Relaxed structures: MgTiAu4

The outermost plane of Au on both faces of a (010) film of MgTiAu4 was replaced by Cu, Ag or Hg. The film has 12 atoms in its cell. They relaxed, at the in-plane lattice that an earlier step gave it.

A (010) film of MgTiAu4, about 9 Å thick ({001} on the underlying tetragonal axes), relaxed in PBEsol (VASP):
12
Lattice="4.8255 0 0 0 4.8055 0 0 0 20.1238" pbc="T T F"
Au 0 0 6.476
Au 2.413 2.403 6.543
Mg 0 2.403 7.821
Ti 2.413 0 7.926
Au 0 0 9.313
Au 2.413 2.403 9.349
Au 2.413 0 10.775
Au 0 2.403 10.811
Ti 2.413 2.403 12.198
Mg 0 0 12.303
Au 2.413 0 13.581
Au 0 2.403 13.648

A (010) film of MgTiAu4, about 9 Å thick ({001} on the underlying tetragonal axes), with Cu for the outermost Au, spin-polarized, relaxed in PBEsol (VASP):
12
Lattice="4.8255 0 0 0 4.8055 0 0 0 20.1729" pbc="T T F"
Cu 0 0 6.701
Cu 2.413 2.403 6.727
Mg 0 2.403 7.889
Ti 2.413 0 7.996
Au 0 0 9.305
Au 2.413 2.403 9.328
Au 2.413 0 10.845
Au 0 2.403 10.868
Ti 2.413 2.403 12.177
Mg 0 0 12.284
Cu 2.413 0 13.446
Cu 0 2.403 13.472

A (010) film of MgTiAu4, about 9 Å thick ({001} on the underlying tetragonal axes), with Ag for the outermost Au, relaxed in PBEsol (VASP):
12
Lattice="4.8255 0 0 0 4.8055 0 0 0 20.1729" pbc="T T F"
Ag 0 0 6.418
Ag 2.413 2.403 6.466
Mg 0 2.403 7.898
Ti 2.413 0 8.056
Au 0 0 9.294
Au 2.413 2.403 9.317
Au 2.413 0 10.856
Au 0 2.403 10.879
Ti 2.413 2.403 12.117
Mg 0 0 12.275
Ag 2.413 0 13.707
Ag 0 2.403 13.755

A (010) film of MgTiAu4, about 9 Å thick ({001} on the underlying tetragonal axes), with Hg for the outermost Au, relaxed in PBEsol (VASP):
12
Lattice="4.8255 0 0 0 4.8055 0 0 0 20.1729" pbc="T T F"
Hg 0 0 6.237
Hg 2.413 2.403 6.296
Mg 0 2.403 7.948
Ti 2.413 0 7.958
Au 0 0 9.265
Au 2.413 2.403 9.334
Au 2.413 0 10.839
Au 0 2.403 10.908
Mg 0 0 12.225
Ti 2.413 2.403 12.215
Hg 2.413 0 13.877
Hg 0 2.403 13.936
